Relaxed structures from a DFT study of the reaction O-WF5* + BEt3 → O-WEtF4* + BEt2F (ligand swap with a co-reactant; following O-H* + WF6 → O-WF5* + HF; the grafted W is bonded to one O of the surface) on α-cristobalite SiO2(101) with 4.9 single silanols per nm²

They can include metastable forms and reference structures, such as a clean host or a free molecule. Learned potentials proposed many of the starting structures, and made any amorphous part.

A slab (BC6F5H30O64Si32W), relaxed in r2SCAN+rVV10 with the first 40 atoms held:
139
Lattice="12.8567 0 0 -2.0524 12.6918 0 0 0 27.5" pbc="T T F"
H 7.08 2.814 6
H 3.353 5.987 6
H -0.375 9.16 6
H 8.755 12.333 6
H 1.73 0.184 6.474
H 10.859 3.357 6.474
H 7.132 6.53 6.474
H 3.405 9.703 6.474
O 5.86 1.102 7.332
O 2.133 4.275 7.332
O 11.262 7.448 7.332
O 7.535 10.621 7.332
Si 6.589 2.542 7.355
Si 2.862 5.715 7.355
Si -0.866 8.888 7.355
Si 8.264 12.061 7.355
Si 2.254 0.294 7.843
O 9.266 0.518 7.774
Si 11.383 3.467 7.843
O 5.539 3.691 7.774
Si 7.656 6.64 7.843
O 1.812 6.864 7.774
Si 3.929 9.813 7.843
O 10.942 10.037 7.774
O 0 2.816 7.898
O 9.129 5.989 7.898
O 5.402 9.162 7.898
O 1.675 12.335 7.898
Si 5.232 0.017 8.345
O 2.383 1.84 8.29
Si 1.505 3.19 8.345
O 11.512 5.013 8.29
Si 10.634 6.363 8.345
O 7.785 8.186 8.29
Si 6.907 9.536 8.345
O 4.058 11.358 8.29
O 7.806 2.577 8.414
O 4.078 5.75 8.414
O 0.351 8.923 8.414
O 9.48 12.096 8.414
Si 9.108 1.722 8.845
Si 5.381 4.894 8.849
Si 10.774 11.236 8.849
O 10.409 2.676 8.865
O 6.679 5.852 8.862
Si 1.65 8.065 8.855
O 2.952 9.022 8.864
O -0.774 12.187 8.866
O 5.253 0.636 9.838
O 1.521 3.81 9.839
O 10.669 7.023 9.812
O 6.915 10.171 9.831
O 8.926 1.143 10.342
O 5.219 4.306 10.343
O 10.523 10.646 10.328
O 1.469 7.491 10.355
O 9.252 5.325 11.207
Si 4.599 0.386 11.288
O 0.154 2.126 11.31
Si 0.902 3.56 11.309
Si 10.015 6.751 11.254
O 5.514 8.503 11.294
Si 6.302 9.911 11.297
O 1.764 11.665 11.274
O 8.977 7.933 11.608
O 3.598 1.593 11.654
O -0.124 4.753 11.669
O 5.284 11.117 11.672
Si 9.475 1.362 11.849
Si 11.082 10.801 11.838
Si 5.735 4.515 11.865
Si 1.971 7.672 11.886
O -0.307 10.139 11.926
O 10.921 0.695 12.057
O 7.208 3.895 12.094
O 3.443 7.049 12.092
O 9.608 2.92 12.229
O 5.842 6.076 12.248
O -1.612 12.356 12.24
O 2.081 9.233 12.297
Si 1.191 10.58 12.336
O 5.785 0.407 12.402
Si 12.465 1.041 12.39
O 2.086 3.595 12.414
Si 8.751 4.284 12.35
O 11.185 6.773 12.365
Si 4.979 7.433 12.398
O 7.483 9.95 12.396
Si 5.099 12.319 12.717
O 8.407 0.615 12.817
Si 3.413 2.751 12.775
O 4.697 3.724 12.814
Si -0.363 5.918 12.775
O 0.932 6.885 12.844
Si 8.78 9.054 12.763
O 10.074 10.022 12.835
O 8.967 4.967 13.813
O 1.257 11.291 13.791
O -0.265 1.632 13.892
O 5.113 8.054 13.888
O 3.143 2.095 14.24
H 9.86 4.9 14.181
O -0.764 5.301 14.221
O 8.431 8.344 14.182
O 4.915 11.682 14.235
H 0.585 1.553 14.34
H 8.775 7.457 14.336
H 5.999 8.145 14.259
H 3.719 1.382 14.547
H 1.543 10.765 14.543
H -0.105 4.78 14.698
H 1.943 4.907 15.008
H 5.798 2.765 15.207
H 4.406 4.89 15.192
F 5.078 0.19 15.543
H 0.984 3.51 15.551
F 3.106 10.292 15.665
C 1.754 4.234 15.853
H 6.63 4.092 15.999
W 4.356 11.64 15.977
H 1.813 0.757 16.108
C 5.755 3.441 16.065
C 4.451 4.239 16.071
B 3.085 3.472 16.264
F 7.573 0.296 16.439
F 5.569 10.351 16.462
H 0.342 5.62 16.818
H 4.472 4.942 16.921
H 5.866 2.834 16.966
C 1.785 1.288 17.065
H 0.84 1.834 17.109
C 1.241 5.048 17.056
H 3.915 1.629 17.196
C 2.992 2.215 17.211
H 1.997 5.76 17.394
F 3.709 11.737 17.711
H 1.756 0.526 17.846
H 1.004 4.396 17.899
H 2.979 2.657 18.222

A slab (BC6F5H30O64Si32W), relaxed in r2SCAN+rVV10 with the first 40 atoms held:
139
Lattice="12.8567 0 0 -2.0524 12.6918 0 0 0 27.5" pbc="T T F"
H 7.08 2.814 6
H 3.353 5.987 6
H -0.375 9.16 6
H 8.755 12.333 6
H 1.73 0.184 6.474
H 10.859 3.357 6.474
H 7.132 6.53 6.474
H 3.405 9.703 6.474
O 5.86 1.102 7.332
O 2.133 4.275 7.332
O 11.262 7.448 7.332
O 7.535 10.621 7.332
Si 6.589 2.542 7.355
Si 2.862 5.715 7.355
Si -0.866 8.888 7.355
Si 8.264 12.061 7.355
Si 2.254 0.294 7.843
O 9.266 0.518 7.774
Si 11.383 3.467 7.843
O 5.539 3.691 7.774
Si 7.656 6.64 7.843
O 1.812 6.864 7.774
Si 3.929 9.813 7.843
O 10.942 10.037 7.774
O 0 2.816 7.898
O 9.129 5.989 7.898
O 5.402 9.162 7.898
O 1.675 12.335 7.898
Si 5.232 0.017 8.345
O 2.383 1.84 8.29
Si 1.505 3.19 8.345
O 11.512 5.013 8.29
Si 10.634 6.363 8.345
O 7.785 8.186 8.29
Si 6.907 9.536 8.345
O 4.058 11.358 8.29
O 7.806 2.577 8.414
O 4.078 5.75 8.414
O 0.351 8.923 8.414
O 9.48 12.096 8.414
Si 9.106 1.722 8.843
Si 10.775 11.236 8.85
O 10.41 2.673 8.866
Si 5.381 4.894 8.85
O 6.68 5.851 8.862
Si 1.649 8.065 8.856
O 2.953 9.021 8.864
O -0.774 12.188 8.866
O 5.257 0.636 9.837
O 1.523 3.801 9.843
O 10.673 7.024 9.811
O 6.922 10.171 9.831
O 8.9 1.144 10.336
O 5.22 4.31 10.346
O 10.534 10.655 10.336
O 1.464 7.493 10.356
O 9.284 5.303 11.204
Si 4.606 0.379 11.288
O 0.164 2.118 11.326
Si 0.917 3.55 11.32
Si 10.029 6.739 11.255
O 5.528 8.483 11.276
Si 6.309 9.894 11.293
O 1.772 11.658 11.269
O 8.979 7.909 11.616
O 3.606 1.584 11.659
O -0.111 4.742 11.683
O 5.282 11.092 11.672
Si 9.472 1.343 11.835
Si 11.086 10.796 11.849
Si 5.745 4.508 11.866
Si 1.976 7.668 11.885
O -0.3 10.142 11.944
O 10.921 0.67 11.992
O 7.222 3.894 12.08
O 3.448 7.044 12.075
O 9.613 2.897 12.236
Si 8.767 4.27 12.346
O 5.845 6.067 12.263
O 2.086 9.228 12.301
Si 1.203 10.579 12.34
O -1.619 12.347 12.281
O 5.796 0.393 12.398
Si 12.448 1.03 12.385
O 2.107 3.59 12.419
O 11.202 6.771 12.362
Si 4.983 7.427 12.391
O 7.487 9.931 12.396
Si 5.105 12.297 12.713
O 8.42 0.585 12.813
Si 3.429 2.739 12.784
O 4.721 3.704 12.818
Si -0.351 5.913 12.781
O 0.945 6.879 12.849
Si 8.783 9.035 12.766
O 10.077 10.004 12.835
O 8.978 4.955 13.807
O 1.29 11.302 13.789
O 12.517 1.642 13.883
O 5.105 8.076 13.869
O 3.177 2.083 14.249
H 9.873 4.9 14.173
O -0.76 5.305 14.227
O 8.439 8.33 14.188
O 4.924 11.66 14.233
H 8.77 7.437 14.334
H 5.983 8.139 14.264
H 0.364 1.351 14.472
H 1.564 10.778 14.548
H 3.779 1.391 14.55
H -0.123 4.745 14.691
H 4.249 5.236 14.833
H 1.9 4.779 15.171
H 0.838 3.387 15.481
F 5.229 0.319 15.574
H 1.706 0.496 15.729
F 3.075 10.408 15.744
C 1.597 4.043 15.925
C 4.468 5.254 15.902
H 5.497 5.606 16.014
W 4.421 11.675 15.991
H 5.009 3.17 16.152
H 3.816 6.008 16.349
F 7.749 0.244 16.402
B 2.842 3.202 16.422
C 4.263 3.879 16.536
F 5.558 10.313 16.461
C 1.489 0.913 16.719
H 0.532 1.44 16.671
H 0.187 5.443 16.876
C 1.004 4.772 17.148
C 2.619 1.834 17.179
H 3.556 1.27 17.255
H 1.348 0.063 17.39
H 4.494 3.929 17.611
H 1.763 5.375 17.651
F 3.828 11.845 17.738
H 0.618 4.058 17.879
H 2.415 2.145 18.217

A slab (BC6F5H30O64Si32W), relaxed in r2SCAN+rVV10 with the first 40 atoms held:
139
Lattice="12.8567 0 0 -2.0524 12.6918 0 0 0 27.5" pbc="T T F"
H 7.08 2.814 6
H 3.353 5.987 6
H -0.375 9.16 6
H 8.755 12.333 6
H 1.73 0.184 6.474
H 10.859 3.357 6.474
H 7.132 6.53 6.474
H 3.405 9.703 6.474
O 5.86 1.102 7.332
O 2.133 4.275 7.332
O 11.262 7.448 7.332
O 7.535 10.621 7.332
Si 6.589 2.542 7.355
Si 2.862 5.715 7.355
Si -0.866 8.888 7.355
Si 8.264 12.061 7.355
Si 2.254 0.294 7.843
O 9.266 0.518 7.774
Si 11.383 3.467 7.843
O 5.539 3.691 7.774
Si 7.656 6.64 7.843
O 1.812 6.864 7.774
Si 3.929 9.813 7.843
O 10.942 10.037 7.774
O 0 2.816 7.898
O 9.129 5.989 7.898
O 5.402 9.162 7.898
O 1.675 12.335 7.898
Si 5.232 0.017 8.345
O 2.383 1.84 8.29
Si 1.505 3.19 8.345
O 11.512 5.013 8.29
Si 10.634 6.363 8.345
O 7.785 8.186 8.29
Si 6.907 9.536 8.345
O 4.058 11.358 8.29
O 7.806 2.577 8.414
O 4.078 5.75 8.414
O 0.351 8.923 8.414
O 9.48 12.096 8.414
Si 9.108 1.721 8.846
Si 10.775 11.235 8.849
O 10.409 2.676 8.865
Si 5.379 4.893 8.854
O 6.679 5.85 8.863
Si 1.65 8.066 8.853
O 2.953 9.022 8.864
O -0.775 12.188 8.866
O 5.264 0.636 9.837
O 1.512 3.816 9.838
O 10.666 7.025 9.81
O 6.923 10.167 9.831
O 8.931 1.143 10.343
O 10.53 10.644 10.327
O 5.208 4.311 10.352
O 1.462 7.494 10.351
O 9.245 5.326 11.203
Si 4.603 0.387 11.284
O 0.151 2.134 11.31
Si 0.901 3.568 11.313
Si 10.007 6.754 11.25
O 5.519 8.497 11.293
Si 6.303 9.908 11.293
O 1.754 11.675 11.261
O 3.611 1.603 11.638
O 8.97 7.937 11.605
O 5.282 11.118 11.648
O -0.122 4.758 11.697
Si 11.082 10.804 11.839
Si 9.472 1.362 11.853
Si 5.724 4.513 11.876
Si 1.968 7.685 11.878
O -0.307 10.143 11.942
O 10.921 0.703 12.072
O 7.2 3.899 12.092
O 3.436 7.054 12.078
O 9.597 2.922 12.233
O -1.613 12.361 12.233
Si 8.743 4.288 12.347
O 5.826 6.073 12.267
O 2.087 9.246 12.284
Si 1.195 10.591 12.331
O 5.781 0.393 12.407
Si 12.467 1.047 12.392
O 2.095 3.598 12.409
O 11.174 6.774 12.362
Si 4.969 7.436 12.4
O 7.477 9.953 12.4
Si 5.099 12.305 12.71
O 8.403 0.607 12.814
Si 3.413 2.741 12.775
O 4.701 3.713 12.839
Si -0.367 5.939 12.785
O 0.921 6.914 12.839
Si 8.776 9.057 12.763
O 10.069 10.028 12.833
O 8.956 4.975 13.808
O 1.285 11.314 13.78
O -0.243 1.636 13.893
O 5.086 8.071 13.884
O 3.106 2.054 14.219
H 9.846 4.91 14.183
O -0.765 5.36 14.247
O 8.435 8.346 14.182
O 4.933 11.631 14.211
H 0.625 1.593 14.311
H 8.769 7.454 14.328
H 5.964 8.173 14.271
H 3.678 1.339 14.526
H 1.532 10.777 14.54
H 3.588 5.311 14.749
H -0.087 4.935 14.787
H 1.442 4.027 14.938
H 2.274 6.435 15.071
C 2.834 5.595 15.487
F 3.125 10.148 15.556
F 5.193 0.049 15.711
C 1.94 4.41 15.843
H 2.277 0.157 15.974
W 4.432 11.416 15.958
H 4.719 3.737 16.25
F 5.627 10.048 16.249
H 3.372 5.962 16.364
H 0.638 2.046 16.454
B 2.595 3.118 16.483
H 1.127 4.726 16.516
F 5.658 12.665 16.526
H 4.55 2.115 16.912
C 4.108 3.115 16.911
C 2.104 0.536 16.985
C 1.609 1.984 16.961
H 3.046 0.443 17.531
H -0.67 12.56 17.458
F 3.855 11.324 17.716
H 1.376 2.287 17.996
C 4.188 3.682 18.345
H 3.732 4.673 18.414
H 5.223 3.775 18.679
H 3.669 3.035 19.055

A slab (BC6F5H30O64Si32W), relaxed in r2SCAN+rVV10 with the first 40 atoms held:
139
Lattice="12.8567 0 0 -2.0524 12.6918 0 0 0 27.5" pbc="T T F"
H 7.08 2.814 6
H 3.353 5.987 6
H -0.375 9.16 6
H 8.755 12.333 6
H 1.73 0.184 6.474
H 10.859 3.357 6.474
H 7.132 6.53 6.474
H 3.405 9.703 6.474
O 5.86 1.102 7.332
O 2.133 4.275 7.332
O 11.262 7.448 7.332
O 7.535 10.621 7.332
Si 6.589 2.542 7.355
Si 2.862 5.715 7.355
Si -0.866 8.888 7.355
Si 8.264 12.061 7.355
Si 2.254 0.294 7.843
O 9.266 0.518 7.774
Si 11.383 3.467 7.843
O 5.539 3.691 7.774
Si 7.656 6.64 7.843
O 1.812 6.864 7.774
Si 3.929 9.813 7.843
O 10.942 10.037 7.774
O 0 2.816 7.898
O 9.129 5.989 7.898
O 5.402 9.162 7.898
O 1.675 12.335 7.898
Si 5.232 0.017 8.345
O 2.383 1.84 8.29
Si 1.505 3.19 8.345
O 11.512 5.013 8.29
Si 10.634 6.363 8.345
O 7.785 8.186 8.29
Si 6.907 9.536 8.345
O 4.058 11.358 8.29
O 7.806 2.577 8.414
O 4.078 5.75 8.414
O 0.351 8.923 8.414
O 9.48 12.096 8.414
Si 9.106 1.722 8.843
Si 10.775 11.236 8.85
O 10.409 2.673 8.866
Si 5.38 4.894 8.85
O 6.68 5.851 8.863
Si 1.649 8.064 8.855
O 2.952 9.021 8.864
O -0.774 12.188 8.866
O 5.256 0.637 9.837
O 1.526 3.802 9.842
O 10.673 7.024 9.812
O 6.921 10.172 9.83
O 8.902 1.14 10.334
O 5.219 4.31 10.346
O 10.536 10.653 10.334
O 1.463 7.491 10.354
O 9.289 5.305 11.211
Si 4.612 0.381 11.291
O 0.173 2.118 11.325
Si 0.923 3.551 11.32
Si 10.035 6.74 11.26
O 5.54 8.48 11.282
Si 6.316 9.894 11.296
O 1.783 11.657 11.277
O 8.988 7.91 11.626
O 3.611 1.583 11.665
O -0.106 4.741 11.685
O 5.286 11.088 11.681
Si 9.48 1.34 11.831
Si 11.097 10.796 11.845
Si 5.752 4.505 11.864
Si 1.984 7.664 11.88
O -0.29 10.14 11.935
O 10.93 0.666 11.982
O 7.228 3.887 12.069
O 3.457 7.037 12.061
O 9.622 2.894 12.229
Si 8.771 4.263 12.344
O 5.855 6.064 12.264
O 2.097 9.223 12.297
Si 1.212 10.573 12.34
O -1.605 12.347 12.271
O 5.807 0.4 12.396
Si 12.456 1.026 12.381
O 2.113 3.591 12.419
O 11.211 6.771 12.365
Si 4.989 7.422 12.389
O 7.498 9.937 12.394
Si 5.113 12.3 12.715
O 8.432 0.582 12.813
Si 3.435 2.741 12.788
O 4.73 3.703 12.821
Si -0.342 5.912 12.783
O 0.956 6.876 12.849
Si 8.793 9.043 12.769
O 10.09 10.008 12.836
O 8.975 4.935 13.812
O 1.293 11.284 13.795
O 12.517 1.628 13.882
O 5.097 8.067 13.87
H 9.865 4.869 14.186
O -0.745 5.306 14.232
O 8.443 8.353 14.197
O 4.924 11.677 14.239
O 3.179 2.092 14.255
H 5.97 8.127 14.275
H 8.81 7.481 14.375
H 0.383 1.361 14.459
H 3.794 1.416 14.569
H 1.567 10.757 14.551
H -0.101 4.757 14.698
H 4.268 5.197 14.849
H 1.884 4.736 15.186
F 5.204 0.327 15.565
H 0.806 3.368 15.552
H 1.731 0.495 15.717
F 3.091 10.417 15.759
C 4.448 5.241 15.925
C 1.581 4.026 15.966
W 4.416 11.706 15.995
H 5.465 5.614 16.066
H 4.999 3.166 16.214
H 3.768 5.993 16.332
F 7.722 0.301 16.392
B 2.827 3.19 16.463
F 5.573 10.368 16.483
C 4.244 3.875 16.578
C 1.505 0.878 16.718
H 0.536 1.385 16.685
H 0.181 5.452 16.893
C 2.615 1.811 17.204
C 1.012 4.8 17.172
H 3.559 1.262 17.285
H 1.384 0.008 17.366
H 1.778 5.43 17.63
H 4.464 3.941 17.655
F 3.823 11.887 17.741
H 0.649 4.115 17.941
H 2.392 2.107 18.243

A slab (C2F4H20O64Si32W), relaxed in r2SCAN+rVV10 with the first 40 atoms held:
123
Lattice="12.8567 0 0 -2.0524 12.6918 0 0 0 27.5" pbc="T T F"
H 7.08 2.814 6
H 3.353 5.987 6
H -0.375 9.16 6
H 8.755 12.333 6
H 1.73 0.184 6.474
H 10.859 3.357 6.474
H 7.132 6.53 6.474
H 3.405 9.703 6.474
O 5.86 1.102 7.332
O 2.133 4.275 7.332
O 11.262 7.448 7.332
O 7.535 10.621 7.332
Si 6.589 2.542 7.355
Si 2.862 5.715 7.355
Si -0.866 8.888 7.355
Si 8.264 12.061 7.355
Si 2.254 0.294 7.843
O 9.266 0.518 7.774
Si 11.383 3.467 7.843
O 5.539 3.691 7.774
Si 7.656 6.64 7.843
O 1.812 6.864 7.774
Si 3.929 9.813 7.843
O 10.942 10.037 7.774
O 0 2.816 7.898
O 9.129 5.989 7.898
O 5.402 9.162 7.898
O 1.675 12.335 7.898
Si 5.232 0.017 8.345
O 2.383 1.84 8.29
Si 1.505 3.19 8.345
O 11.512 5.013 8.29
Si 10.634 6.363 8.345
O 7.785 8.186 8.29
Si 6.907 9.536 8.345
O 4.058 11.358 8.29
O 7.806 2.577 8.414
O 4.078 5.75 8.414
O 0.351 8.923 8.414
O 9.48 12.096 8.414
Si 9.11 1.722 8.845
Si 10.775 11.236 8.849
O 10.408 2.678 8.864
Si 5.378 4.891 8.854
O 6.679 5.849 8.863
Si 1.65 8.065 8.857
O 2.953 9.02 8.864
O -0.774 12.187 8.866
O 5.241 0.646 9.831
O 1.545 3.829 9.825
O 10.668 7.012 9.819
O 6.904 10.172 9.832
O 8.948 1.142 10.345
O 5.208 4.303 10.35
O 10.52 10.655 10.33
O 1.462 7.498 10.358
O 0.163 2.119 11.245
O 9.226 5.333 11.218
Si 4.595 0.39 11.285
Si 0.907 3.557 11.278
Si 10.011 6.75 11.262
O 5.519 8.495 11.299
Si 6.297 9.91 11.301
O 1.789 11.654 11.278
O -0.14 4.738 11.624
O 8.988 7.942 11.62
O 3.586 1.589 11.657
O 5.273 11.107 11.692
Si 11.087 10.813 11.837
Si 9.483 1.37 11.856
Si 5.705 4.504 11.881
Si 1.956 7.671 11.894
O -0.303 10.155 11.917
O 10.939 0.736 12.104
O 7.183 3.891 12.112
O 3.431 7.053 12.094
O 9.588 2.931 12.237
O -1.609 12.369 12.239
O 5.817 6.065 12.261
O 2.064 9.226 12.322
O 5.803 0.439 12.371
Si 12.497 1.069 12.37
O 2.069 3.595 12.403
Si 8.724 4.291 12.356
O 11.177 6.75 12.381
Si 4.967 7.432 12.403
O 7.486 9.959 12.391
Si 1.192 10.587 12.353
Si 5.095 12.326 12.718
O 8.424 0.601 12.815
Si 3.383 2.733 12.793
O 4.675 3.707 12.838
Si -0.366 5.881 12.751
O 0.915 6.861 12.835
Si 8.784 9.071 12.766
O 10.077 10.04 12.838
O -0.142 1.724 13.843
O 8.946 4.964 13.825
O 1.216 11.311 13.792
O 5.106 8.059 13.889
H 0.752 1.658 14.206
O 3.04 2.084 14.236
H 9.858 4.943 14.152
O -0.744 5.187 14.176
H 5.995 8.174 14.246
O 8.429 8.374 14.19
O 4.88 11.751 14.251
H 6.726 2.075 14.361
H -0.302 4.362 14.401
H 8.779 7.494 14.36
H 3.63 1.421 14.621
H 1.641 10.913 14.561
C 6.853 2.27 15.426
H 7.55 3.106 15.524
F 4.934 0.296 15.563
H 8.353 0.749 15.823
H 5.889 2.593 15.821
F 2.919 10.609 15.856
W 4.352 11.854 16.001
C 7.353 1.055 16.178
F 5.796 10.823 16.501
H 7.427 1.252 17.251
F 3.976 11.977 17.813

A slab (C2F4H20O64Si32W), relaxed in r2SCAN+rVV10 with the first 40 atoms held:
123
Lattice="12.8567 0 0 -2.0524 12.6918 0 0 0 27.5" pbc="T T F"
H 7.08 2.814 6
H 3.353 5.987 6
H -0.375 9.16 6
H 8.755 12.333 6
H 1.73 0.184 6.474
H 10.859 3.357 6.474
H 7.132 6.53 6.474
H 3.405 9.703 6.474
O 5.86 1.102 7.332
O 2.133 4.275 7.332
O 11.262 7.448 7.332
O 7.535 10.621 7.332
Si 6.589 2.542 7.355
Si 2.862 5.715 7.355
Si -0.866 8.888 7.355
Si 8.264 12.061 7.355
Si 2.254 0.294 7.843
O 9.266 0.518 7.774
Si 11.383 3.467 7.843
O 5.539 3.691 7.774
Si 7.656 6.64 7.843
O 1.812 6.864 7.774
Si 3.929 9.813 7.843
O 10.942 10.037 7.774
O 0 2.816 7.898
O 9.129 5.989 7.898
O 5.402 9.162 7.898
O 1.675 12.335 7.898
Si 5.232 0.017 8.345
O 2.383 1.84 8.29
Si 1.505 3.19 8.345
O 11.512 5.013 8.29
Si 10.634 6.363 8.345
O 7.785 8.186 8.29
Si 6.907 9.536 8.345
O 4.058 11.358 8.29
O 7.806 2.577 8.414
O 4.078 5.75 8.414
O 0.351 8.923 8.414
O 9.48 12.096 8.414
Si 9.109 1.722 8.846
Si 10.775 11.236 8.849
O 10.408 2.678 8.864
Si 5.378 4.892 8.855
O 6.679 5.849 8.862
Si 1.649 8.065 8.855
O 2.953 9.02 8.864
O -0.775 12.188 8.866
O 5.24 0.646 9.831
O 1.541 3.826 9.827
O 10.665 7.015 9.818
O 6.915 10.167 9.832
O 8.949 1.144 10.348
O 10.529 10.654 10.333
O 5.207 4.311 10.353
O 1.45 7.501 10.356
O 9.211 5.349 11.218
Si 4.586 0.4 11.284
O 0.138 2.134 11.251
Si 0.896 3.565 11.279
Si 10.002 6.762 11.26
O 5.505 8.511 11.305
Si 6.292 9.92 11.296
O 1.769 11.668 11.277
O 3.582 1.606 11.645
O -0.142 4.755 11.618
O 8.985 7.961 11.613
O 5.276 11.134 11.648
Si 11.079 10.824 11.845
Si 9.469 1.381 11.862
Si 5.695 4.517 11.885
Si 1.945 7.678 11.89
O -0.313 10.165 11.954
O 10.922 0.745 12.128
O 7.173 3.905 12.123
O 3.418 7.055 12.081
O 9.577 2.944 12.232
O -1.621 12.383 12.235
O 5.806 6.08 12.264
O 2.057 9.234 12.315
O 5.789 0.442 12.375
Si 12.482 1.08 12.377
O 2.053 3.596 12.408
Si 8.714 4.305 12.358
O 11.166 6.758 12.383
Si 4.949 7.444 12.404
O 7.47 9.968 12.399
Si 1.192 10.599 12.358
Si -0.375 5.893 12.749
Si 5.085 12.329 12.701
O 8.402 0.62 12.819
Si 3.376 2.742 12.79
O 4.661 3.723 12.839
O 0.904 6.876 12.836
Si 8.774 9.081 12.768
O 10.059 10.061 12.842
O 8.941 4.977 13.826
O 1.273 11.34 13.788
O -0.146 1.728 13.853
O 5.053 8.071 13.891
H 0.754 1.668 14.203
O 3.037 2.078 14.227
H 9.852 4.955 14.153
O -0.75 5.195 14.173
O 8.434 8.372 14.188
O 4.879 11.683 14.206
H 8.75 7.474 14.33
H 5.926 8.221 14.272
H -0.293 4.381 14.407
H 3.652 1.443 14.62
H 1.549 10.896 14.597
H 7.365 1.488 15.226
F 5.067 0.353 15.539
H 7.299 12.592 15.496
W 4.372 11.771 15.962
C 7.502 0.9 16.135
F 2.789 10.733 16.053
C 8.969 0.497 16.327
F 5.591 10.419 16.298
H 9.579 1.405 16.372
H 7.119 1.472 16.978
H 7.078 12.636 17.253
F 4.292 11.945 17.809

A slab (C2F4H20O64Si32W), relaxed in r2SCAN+rVV10 with the first 40 atoms held:
123
Lattice="12.8567 0 0 -2.0524 12.6918 0 0 0 27.5" pbc="T T F"
H 7.08 2.814 6
H 3.353 5.987 6
H -0.375 9.16 6
H 8.755 12.333 6
H 1.73 0.184 6.474
H 10.859 3.357 6.474
H 7.132 6.53 6.474
H 3.405 9.703 6.474
O 5.86 1.102 7.332
O 2.133 4.275 7.332
O 11.262 7.448 7.332
O 7.535 10.621 7.332
Si 6.589 2.542 7.355
Si 2.862 5.715 7.355
Si -0.866 8.888 7.355
Si 8.264 12.061 7.355
Si 2.254 0.294 7.843
O 9.266 0.518 7.774
Si 11.383 3.467 7.843
O 5.539 3.691 7.774
Si 7.656 6.64 7.843
O 1.812 6.864 7.774
Si 3.929 9.813 7.843
O 10.942 10.037 7.774
O 0 2.816 7.898
O 9.129 5.989 7.898
O 5.402 9.162 7.898
O 1.675 12.335 7.898
Si 5.232 0.017 8.345
O 2.383 1.84 8.29
Si 1.505 3.19 8.345
O 11.512 5.013 8.29
Si 10.634 6.363 8.345
O 7.785 8.186 8.29
Si 6.907 9.536 8.345
O 4.058 11.358 8.29
O 7.806 2.577 8.414
O 4.078 5.75 8.414
O 0.351 8.923 8.414
O 9.48 12.096 8.414
Si 9.111 1.723 8.842
Si 10.774 11.236 8.848
O 10.409 2.679 8.865
Si 5.379 4.891 8.855
O 6.679 5.849 8.862
Si 1.649 8.063 8.858
O 2.952 9.022 8.863
O -0.773 12.186 8.867
O 5.227 0.626 9.841
O 1.551 3.843 9.818
O 10.673 7.016 9.817
O 6.902 10.179 9.831
O 8.952 1.139 10.34
O 10.507 10.657 10.328
O 5.222 4.297 10.351
O 1.468 7.488 10.357
O 0.212 2.114 11.238
O 9.231 5.347 11.222
Si 4.628 0.406 11.321
Si 0.924 3.567 11.274
Si 10.023 6.759 11.263
O 5.527 8.513 11.311
Si 6.312 9.921 11.308
O 1.853 11.665 11.428
O -0.143 4.727 11.626
O 9.005 7.954 11.622
O 3.617 1.605 11.688
O 5.299 11.122 11.722
Si 9.522 1.379 11.835
Si 11.105 10.806 11.824
Si 5.73 4.51 11.877
Si 1.969 7.662 11.892
O -0.29 10.134 11.852
O 10.977 0.74 12.063
O 7.204 3.887 12.12
O 3.448 7.046 12.083
O 9.625 2.941 12.205
O 5.847 6.076 12.237
O -1.577 12.361 12.226
O 2.072 9.214 12.318
O 5.87 0.497 12.369
Si 12.533 1.062 12.354
O 2.093 3.629 12.389
Si 8.747 4.29 12.353
O 11.191 6.753 12.38
Si 4.98 7.432 12.399
O 7.51 9.971 12.388
Si 1.171 10.555 12.406
Si -0.357 5.877 12.75
Si 5.145 12.36 12.727
O 8.483 0.62 12.82
Si 3.399 2.769 12.801
O 0.935 6.84 12.831
Si 8.806 9.082 12.769
O 10.104 10.042 12.841
O 4.701 3.73 12.85
O -0.131 1.715 13.832
O 8.975 4.932 13.834
O 5.119 8.035 13.895
O 0.968 11.091 13.903
H 9.894 4.936 14.14
H 0.755 1.649 14.212
O 3.038 2.143 14.25
O -0.745 5.187 14.175
H 6.009 8.145 14.249
O 8.441 8.389 14.192
O 4.923 11.831 14.28
H -0.291 4.373 14.415
H 8.837 7.535 14.393
H 1.622 11.579 14.42
H 6.482 1.809 14.535
H 3.641 1.504 14.659
F 4.663 0.116 15.255
H 8.849 1.249 15.396
C 6.682 1.587 15.584
H 8.362 2.905 15.72
C 8.143 1.859 15.962
W 4.347 12.206 15.977
H 5.988 2.158 16.198
F 3.189 10.79 16.29
F 5.942 11.555 16.635
H 8.329 1.716 17.027
F 6.102 0.158 17.691
